Relaxed crystal structures

NaCoO2 (Pna21), relaxed in r2SCAN:
{"group": "Pna2_1", "cell": {"a": 5.711, "b": 6.89, "c": 5.363}, "sites": [["Na", "4a", 0.4239, 0.1236, 0.489], ["Co", "4a", 0.0648, 0.1279, -0.0021], ["O", "4a", 0.0552, 0.0854, 0.337], ["O", "4a", 0.3759, 0.1626, 0.9204]]}

NaCoF4 (P21/c), relaxed in r2SCAN:
{"group": "P2_1/c", "cell": {"a": 5.7, "b": 4.952, "c": 5.589, "beta": 108.8}, "sites": [["Na", "2d", 0.5, 0, 0.5], ["Co", "2a", 0, 0, 0], ["F", "4e", 0.883, 0.2784, 0.1891], ["F", "4e", 0.3071, 0.1493, 0.0993]]}

NaCoFeO3 (Cc), relaxed in r2SCAN:
{"group": "Cc", "cell": {"a": 10.115, "b": 5.838, "c": 5.178, "beta": 90.27}, "sites": [["Na", "4a", 0, 0.3282, 0.99], ["Fe", "4a", 0.1702, 0.8355, 0.0116], ["Co", "4a", 0.8334, 0.8389, 0.0098], ["O", "4a", 0.1935, 0.8668, 0.3758], ["O", "4a", 0.8045, 0.8546, 0.3855], ["O", "4a", 0.0042, 0.2802, 0.4467]]}

Na2CoFe2O5 (Cc), relaxed in r2SCAN:
{"group": "Cc", "cell": {"a": 16.471, "b": 5.983, "c": 5.244, "beta": 90.28}, "sites": [["Na", "4a", 0.998, 0.3325, 0.99], ["Fe", "4a", 0.1024, 0.8462, 0.0175], ["Na", "4a", 0.2088, 0.3349, 0.994], ["Fe", "4a", 0.3046, 0.8353, -0.0021], ["Co", "4a", 0.4038, 0.337, -0.0022], ["O", "4a", 0.0055, 0.2938, 0.4326], ["O", "4a", 0.1041, 0.8736, 0.369], ["O", "4a", 0.203, 0.2879, 0.438], ["O", "4a", 0.3207, 0.8767, 0.3552], ["O", "4a", 0.3816, 0.3651, 0.3672]]}

Na2CoFe2O5 (P21), relaxed in r2SCAN:
{"group": "P2_1", "cell": {"a": 9.012, "b": 5.367, "c": 5.685, "beta": 108.9}, "sites": [["Na", "2a", 0.7002, 0.9976, 0.4252], ["Na", "2a", 0.8988, 0.99, 0.0244], ["Fe", "2a", 0.107, 0.0039, 0.6307], ["Co", "2a", 0.3064, 0.0108, 0.2211], ["Fe", "2a", 0.4897, 0.0013, 0.8252], ["O", "2a", 0.7016, 0.4358, 0.4391], ["O", "2a", 0.8715, 0.4177, 0.0465], ["O", "2a", 0.0657, 0.3423, 0.5836], ["O", "2a", 0.3421, 0.3599, 0.2322], ["O", "2a", 0.5216, 0.3467, 0.877]]}

Na2CoFe2O5 (P21), relaxed in r2SCAN:
{"group": "P2_1", "cell": {"a": 9.09, "b": 5.388, "c": 5.563, "beta": 107.94}, "sites": [["Na", "2a", 0.6958, 0.9923, 0.4217], ["Na", "2a", 0.8967, 0.995, 0.0229], ["Fe", "2a", 0.1058, 0.0036, 0.6278], ["Fe", "2a", 0.3093, 0.0095, 0.2214], ["Co", "2a", 0.4879, -0.0021, 0.8271], ["O", "2a", 0.7086, 0.4282, 0.4535], ["O", "2a", 0.8703, 0.4247, 0.0387], ["O", "2a", 0.0661, 0.3405, 0.5782], ["O", "2a", 0.3349, 0.3476, 0.2174], ["O", "2a", 0.5275, 0.3529, 0.8583]]}

Na2CoFe2O5 (P21), relaxed in r2SCAN:
{"group": "P2_1", "cell": {"a": 8.788, "b": 5.251, "c": 5.976, "beta": 110.47}, "sites": [["Na", "2a", 0.2145, 0.992, 0.4421], ["Na", "2a", 0.7922, 0.9959, 0.2272], ["Fe", "2a", -0.0012, 0.0191, 0.8454], ["Fe", "2a", 0.4029, 0.0025, 0.0411], ["Co", "2a", 0.6011, -0.0026, 0.6321], ["O", "2a", -0.0012, 0.3701, 0.873], ["O", "2a", 0.1947, 0.4332, 0.3944], ["O", "2a", 0.7997, 0.4411, 0.1848], ["O", "2a", 0.4428, 0.356, 0.0826], ["O", "2a", 0.5614, 0.3613, 0.6571]]}

Na2CoFe2O5 (Pc), relaxed in r2SCAN:
{"group": "Pc", "cell": {"a": 8.687, "b": 6.061, "c": 5.274, "beta": 107.13}, "sites": [["Na", "2a", 0.374, 0.8292, 0.177], ["Na", "2a", 0.7805, 0.8052, 0.3935], ["Fe", "2a", -0.0006, 0.8339, -0.0028], ["Fe", "2a", 0.5819, 0.3383, 0.3067], ["Co", "2a", 0.1892, 0.3357, 0.0914], ["O", "2a", 0.0384, 0.8838, 0.3674], ["O", "2a", 0.1431, 0.3726, 0.4349], ["O", "2a", 0.3906, 0.8004, 0.6305], ["O", "2a", 0.5801, 0.3877, 0.6514], ["O", "2a", 0.78, 0.1972, 0.3367]]}

NaBaCoFeO4 (Pc), relaxed in r2SCAN:
{"group": "Pc", "cell": {"a": 5.438, "b": 7.471, "c": 5.956, "beta": 89.26}, "sites": [["Na", "2a", 0.49, 0.9043, 0.44], ["Ba", "2a", 0.9713, 0.6682, 0.6345], ["Fe", "2a", 0.0061, 0.8694, 0.1148], ["Co", "2a", 0.4942, 0.6121, 0.9943], ["O", "2a", 0.3393, 0.832, 0.0988], ["O", "2a", 0.8475, 0.6541, 1.0655], ["O", "2a", 0.9101, 0.9692, 0.3898], ["O", "2a", 0.4485, 0.6125, 0.6655]]}

KNaCoFe2O5 (P21), relaxed in r2SCAN:
{"group": "P2_1", "cell": {"a": 9.379, "b": 5.443, "c": 5.704, "beta": 108.59}, "sites": [["Na", "2a", 0.6886, 0.998, 0.4081], ["K", "2a", 0.8839, 0.9949, -0.0037], ["Fe", "2a", 0.1082, 0.0187, 0.6204], ["Co", "2a", 0.3251, 0.0083, 0.233], ["Fe", "2a", 0.4739, -0.0085, 0.8119], ["O", "2a", 0.7117, 0.4262, 0.4494], ["O", "2a", 0.8482, 0.4841, 0.0441], ["O", "2a", 0.0689, 0.3475, 0.5325], ["O", "2a", 0.3838, 0.3409, 0.2878], ["O", "2a", 0.5241, 0.3255, 0.8887]]}

NaCoFeO3 (Cc), relaxed in r2SCAN+U:
{"group": "Cc", "cell": {"a": 10.188, "b": 5.885, "c": 5.195, "beta": 90.23}, "sites": [["Na", "4a", 0, 0.3301, 0.99], ["Fe", "4a", 0.1697, 0.8353, 0.0113], ["Co", "4a", 0.8336, 0.8384, 0.0109], ["O", "4a", 0.1916, 0.8667, 0.3758], ["O", "4a", 0.8057, 0.8511, 0.39], ["O", "4a", 0.0055, 0.2826, 0.4432]]}
